Relaxed structures: P63/mmc NiSb(0001) on Fddd RuGa2(001)

4 cells of NiSb(0001) on 3 of RuGa2(001), with [2-1-10] along [010]; the film is strained by +4.3% and +4.2% in the plane and −3.2% along its normal. The learned potential PET-MAD placed the film on the substrate, for up to three pairs of terminations. DFT then relaxed up to 6 Å on each side of the interface, with the rest of the substrate held and the rest of the film rigid, and the same atoms of each slab alone.

The interface (66 Ga, 20 Ni, 33 Ru and 20 Sb atoms), relaxed in r2SCAN+rVV10:
139
Lattice="7.0631 4.0816 0 -7.0696 4.0816 0 0 0 48" pbc="T T F"
Ga -1.219 3.422 6.788
Ga 3.492 3.422 6.788
Ga -3.503 4.741 6.79
Ga 1.208 4.741 6.79
Ga 5.919 4.741 6.79
Ga 1.133 7.504 6.788
Ru 1.173 2.041 7.012
Ru -1.186 6.122 7.012
Ru 3.525 6.122 7.012
Ga -4.717 2.746 9.062
Ga -0.007 2.746 9.062
Ga 4.704 2.746 9.062
Ru -2.362 4.079 9.144
Ru 2.349 4.079 9.144
Ru 7.06 4.079 9.144
Ga -4.723 5.417 9.061
Ga -0.012 5.417 9.061
Ga 4.699 5.417 9.061
Ga -0.023 1.357 11.249
Ga -2.335 2.723 11.249
Ga 2.375 2.723 11.249
Ga -2.381 5.439 11.249
Ga 2.329 5.439 11.249
Ga 0.017 6.804 11.249
Ru -4.715 4.082 11.284
Ru -0.004 4.082 11.284
Ru 4.707 4.082 11.284
Ga 1.195 0.69 13.418
Ru -1.179 2.041 13.418
Ru 3.532 2.041 13.418
Ga -3.553 3.391 13.418
Ga 1.157 3.391 13.418
Ga 5.868 3.391 13.418
Ga -1.164 4.772 13.418
Ga 3.547 4.772 13.418
Ru 1.173 6.122 13.418
Ga -1.161 0.691 15.585
Ru -3.535 2.041 15.585
Ru 1.176 2.041 15.585
Ga -1.198 3.391 15.585
Ga 3.513 3.391 15.585
Ga -3.519 4.772 15.585
Ga 1.192 4.772 15.585
Ru -1.183 6.122 15.585
Ga 1.154 7.473 15.585
Ru 0 0 17.753
Ga 2.337 1.35 17.753
Ga -4.695 2.731 17.753
Ga 0.016 2.731 17.753
Ga 4.726 2.731 17.753
Ru -2.359 4.082 17.753
Ru 2.352 4.082 17.753
Ga -0.022 5.432 17.753
Ga 4.689 5.432 17.753
Ga -0.019 1.35 19.92
Ga -2.34 2.731 19.92
Ga 2.371 2.731 19.92
Ru -4.714 4.082 19.92
Ru -0.003 4.082 19.92
Ru 4.708 4.082 19.92
Ga -2.377 5.432 19.92
Ga 2.334 5.432 19.92
Ga 0.012 6.813 19.92
Ga 1.195 0.69 22.087
Ru -1.179 2.041 22.087
Ru 3.532 2.041 22.087
Ga -3.553 3.391 22.087
Ga 1.157 3.391 22.087
Ga 5.868 3.391 22.087
Ga -1.164 4.772 22.087
Ga 3.547 4.772 22.087
Ru 1.173 6.122 22.087
Ga -1.144 0.681 24.245
Ga 3.498 3.398 24.243
Ru 3.52 6.117 24.249
Ru 1.174 2.041 24.251
Ga -1.196 3.381 24.258
Ga -3.518 4.777 24.251
Ga 1.172 4.773 24.255
Ru -1.174 6.12 24.253
Ga 1.174 7.467 24.251
Ga 0.024 2.725 26.446
Ru -7.035 4.076 26.404
Ru -2.372 4.07 26.402
Ru 2.328 4.078 26.407
Ga -4.742 5.414 26.434
Ga 4.688 5.436 26.385
Ga -2.349 6.792 26.38
Ga -4.704 2.721 26.453
Ga -0.016 5.428 26.461
Ru 4.728 4.057 28.458
Ga -0.085 1.284 28.621
Ga -2.355 2.66 28.586
Ga 2.383 2.785 28.575
Ru -4.642 4.089 28.642
Ru -0.075 4.052 28.606
Ga 2.466 5.386 28.632
Ga -2.31 5.46 28.561
Ga -0.065 6.874 28.633
Ni 1.163 2.038 30.424
Ni 1.171 6.075 30.408
Ni -2.361 4.044 30.452
Ni 3.675 2.273 30.584
Sb -1.169 2.015 31.403
Sb -4.732 4.05 31.367
Sb 2.264 4.114 31.473
Sb -1.081 6.013 31.465
Ni 4.667 3.992 32.618
Ni 1.158 2.047 32.813
Ni -2.334 4.036 32.829
Ni 1.165 6.089 32.834
Sb -0.031 4.026 34.012
Sb 7.001 4.05 33.964
Sb -3.554 6.081 34.011
Sb 3.527 6.057 33.987
Ni 1.167 1.987 35.235
Ni -2.368 4.028 35.235
Ni 4.698 4.028 35.235
Ni 1.163 6.069 35.235
Sb -1.189 1.987 36.469
Sb -4.724 4.028 36.469
Sb 2.343 4.028 36.469
Sb -1.192 6.069 36.469
Ni 1.165 1.985 37.674
Ni -2.369 4.025 37.674
Ni 4.697 4.025 37.674
Ni 1.162 6.066 37.674
Sb -0.009 4.03 39.004
Sb -3.544 6.07 39.004
Sb 3.522 6.07 39.004
Sb -0.012 8.111 39.004
Ni 1.171 1.986 40.155
Ni -2.364 4.027 40.155
Ni 4.702 4.027 40.155
Ni 1.168 6.067 40.155
Sb -1.186 1.985 41.269
Sb -4.721 4.026 41.269
Sb 2.346 4.026 41.269
Sb -1.189 6.067 41.269

The strained slab of P63/mmc NiSb(0001) alone (20 Ni and 20 Sb atoms), relaxed in r2SCAN+rVV10:
40
Lattice="7.0631 4.0816 0 -7.0696 4.0816 0 0 0 24" pbc="T T F"
Ni 1.006 5.751 6.547
Ni -2.417 3.877 6.646
Ni 1.116 1.832 6.657
Sb -4.85 3.725 7.071
Sb -1.208 1.891 7.549
Sb 2.337 3.947 7.482
Sb -1.216 5.97 7.508
Ni -3.678 5.809 7.784
Ni 4.677 3.97 8.795
Ni 1.175 6.097 8.944
Ni 1.08 2.082 8.989
Ni -2.26 3.961 8.982
Sb 3.514 6.018 10.038
Sb -0.07 8.097 10.027
Sb -0.017 4.055 10.093
Sb -3.585 6.018 10.223
Ni 1.148 1.95 11.389
Ni -2.386 3.991 11.389
Ni 4.68 3.991 11.389
Ni 1.145 6.032 11.389
Sb -1.207 1.95 12.623
Sb -4.742 3.991 12.623
Sb 2.324 3.991 12.623
Sb -1.21 6.032 12.623
Ni 1.147 1.948 13.829
Ni -2.388 3.989 13.829
Ni 4.679 3.989 13.829
Ni 1.144 6.03 13.829
Sb -0.028 3.993 15.158
Sb -3.562 6.034 15.158
Sb 3.504 6.034 15.158
Sb -0.031 8.074 15.158
Ni 1.153 1.949 16.309
Ni -2.382 3.99 16.309
Ni 4.684 3.99 16.309
Ni 1.149 6.031 16.309
Sb -1.204 1.949 17.424
Sb -4.739 3.989 17.424
Sb 2.327 3.989 17.424
Sb -1.208 6.03 17.424

The interface (66 Ga, 20 Ni, 33 Ru and 20 Sb atoms), relaxed in r2SCAN+rVV10:
139
Lattice="7.0631 4.0816 0 -7.0696 4.0816 0 0 0 50.4" pbc="T T F"
Ga -1.219 3.422 7.682
Ga 3.492 3.422 7.682
Ga -3.503 4.741 7.685
Ga 1.208 4.741 7.685
Ga 5.919 4.741 7.685
Ga 1.133 7.504 7.682
Ru 1.173 2.041 7.907
Ru -1.186 6.122 7.907
Ru 3.525 6.122 7.907
Ga -4.717 2.746 9.956
Ga -0.007 2.746 9.956
Ga 4.704 2.746 9.956
Ru -2.362 4.079 10.039
Ru 2.349 4.079 10.039
Ru 7.06 4.079 10.039
Ga -4.723 5.417 9.956
Ga -0.012 5.417 9.956
Ga 4.699 5.417 9.956
Ga -0.023 1.357 12.144
Ga -2.335 2.723 12.144
Ga 2.375 2.723 12.144
Ga -2.381 5.439 12.144
Ga 2.329 5.439 12.144
Ga 0.017 6.804 12.144
Ru -4.715 4.082 12.179
Ru -0.004 4.082 12.179
Ru 4.707 4.082 12.179
Ga 1.195 0.69 14.313
Ru -1.179 2.041 14.313
Ru 3.532 2.041 14.313
Ga -3.553 3.391 14.313
Ga 1.157 3.391 14.313
Ga 5.868 3.391 14.313
Ga -1.164 4.772 14.313
Ga 3.547 4.772 14.313
Ru 1.173 6.122 14.313
Ga -1.161 0.691 16.48
Ru -3.535 2.041 16.48
Ru 1.176 2.041 16.48
Ga -1.198 3.391 16.48
Ga 3.513 3.391 16.48
Ga -3.519 4.772 16.48
Ga 1.192 4.772 16.48
Ru -1.183 6.122 16.48
Ga 1.154 7.473 16.48
Ru 0 0 18.647
Ga 2.337 1.35 18.647
Ga -4.695 2.731 18.647
Ga 0.016 2.731 18.647
Ga 4.726 2.731 18.647
Ru -2.359 4.082 18.647
Ru 2.352 4.082 18.647
Ga -0.022 5.432 18.647
Ga 4.689 5.432 18.647
Ga -0.019 1.35 20.814
Ga -2.34 2.731 20.814
Ga 2.371 2.731 20.814
Ru -4.714 4.082 20.814
Ru -0.003 4.082 20.814
Ru 4.708 4.082 20.814
Ga -2.377 5.432 20.814
Ga 2.334 5.432 20.814
Ga 0.012 6.813 20.814
Ga 1.195 0.69 22.981
Ru -1.179 2.041 22.981
Ru 3.532 2.041 22.981
Ga -3.553 3.391 22.981
Ga 1.157 3.391 22.981
Ga 5.868 3.391 22.981
Ga -1.164 4.772 22.981
Ga 3.547 4.772 22.981
Ru 1.173 6.122 22.981
Ga -1.166 0.691 25.14
Ru -3.534 2.044 25.143
Ru 1.175 2.05 25.143
Ga 3.505 3.397 25.145
Ga -3.512 4.772 25.145
Ru -1.181 6.122 25.145
Ga 1.161 7.478 25.139
Ga -1.191 3.388 25.153
Ga 1.183 4.78 25.151
Ru 0.002 0.011 27.284
Ga -2.35 1.365 27.314
Ga 2.326 1.38 27.291
Ga -4.706 2.735 27.311
Ga 0.022 2.766 27.348
Ru -2.347 4.084 27.316
Ru 2.344 4.105 27.314
Ga -0.025 5.441 27.349
Ga -2.331 6.802 27.299
Ru 4.757 4.002 29.432
Ru -4.757 4.172 29.413
Ga -0.07 1.344 29.511
Ga -2.453 2.746 29.533
Ga 2.37 2.778 29.509
Ga -2.385 5.402 29.546
Ga 2.487 5.436 29.527
Ga 0.069 6.855 29.54
Ru 0.002 4.15 29.571
Sb -5.217 4.912 31.937
Sb 5.141 3.342 31.957
Sb -1.631 3.401 31.997
Sb 1.387 5.065 31.969
Ni 0.616 2.933 33.133
Ni 3.964 5.319 33.102
Ni 0.399 7.153 33.147
Ni -2.914 5.31 33.16
Sb -0.696 1.075 34.31
Sb -4.226 3.223 34.318
Sb 2.887 3.189 34.306
Sb -0.658 5.16 34.431
Ni 0.539 3.15 35.617
Ni -3.027 5.21 35.628
Ni 4.067 5.212 35.597
Ni 0.554 7.256 35.62
Sb 1.736 1.132 36.846
Sb -1.799 3.173 36.846
Sb 5.268 3.173 36.846
Sb 1.733 5.214 36.846
Ni 0.557 3.173 38.079
Ni -2.978 5.214 38.079
Ni 4.088 5.214 38.079
Ni 0.553 7.255 38.079
Sb -0.618 1.135 39.332
Sb -4.153 3.175 39.332
Sb 2.914 3.175 39.332
Sb -0.621 5.216 39.332
Ni 0.561 3.177 40.503
Ni -2.974 5.218 40.503
Ni 4.093 5.218 40.503
Ni 0.558 7.259 40.503
Sb 1.73 1.127 41.988
Sb -1.805 3.168 41.988
Sb 5.261 3.168 41.988
Sb 1.727 5.209 41.988
Ni 0.551 3.165 42.829
Ni -2.984 5.206 42.829
Ni 4.082 5.206 42.829
Ni 0.547 7.247 42.829

The strained slab of P63/mmc NiSb(0001) alone (20 Ni and 20 Sb atoms), relaxed in r2SCAN+rVV10:
40
Lattice="7.0631 4.0816 0 -7.0696 4.0816 0 0 0 24" pbc="T T F"
Sb 1.679 1.181 6.5
Sb -1.856 3.222 6.5
Sb 5.21 3.222 6.5
Sb 1.675 5.263 6.5
Ni 0.467 3.222 7.702
Ni -3.067 5.263 7.702
Ni 3.999 5.263 7.702
Ni 0.464 7.304 7.702
Sb -0.737 1.18 8.806
Sb -4.271 3.221 8.806
Sb 2.795 3.221 8.806
Sb -0.74 5.262 8.806
Ni 0.467 3.221 10.209
Ni -3.068 5.261 10.209
Ni 3.999 5.261 10.209
Ni 0.463 7.302 10.209
Sb 1.691 1.181 11.409
Sb -1.844 3.221 11.409
Sb 5.223 3.221 11.409
Sb 1.688 5.262 11.409
Ni 0.512 3.221 12.643
Ni -3.023 5.262 12.643
Ni 4.043 5.262 12.643
Ni 0.508 7.303 12.643
Sb -0.663 1.183 13.896
Sb -4.198 3.224 13.896
Sb 2.869 3.224 13.896
Sb -0.666 5.264 13.896
Ni 0.516 3.225 15.066
Ni -3.018 5.266 15.066
Ni 4.048 5.266 15.066
Ni 0.513 7.307 15.066
Sb 1.685 1.175 16.551
Sb -1.85 3.216 16.551
Sb 5.216 3.216 16.551
Sb 1.682 5.257 16.551
Ni 0.506 3.213 17.393
Ni -3.029 5.254 17.393
Ni 4.037 5.254 17.393
Ni 0.502 7.295 17.393
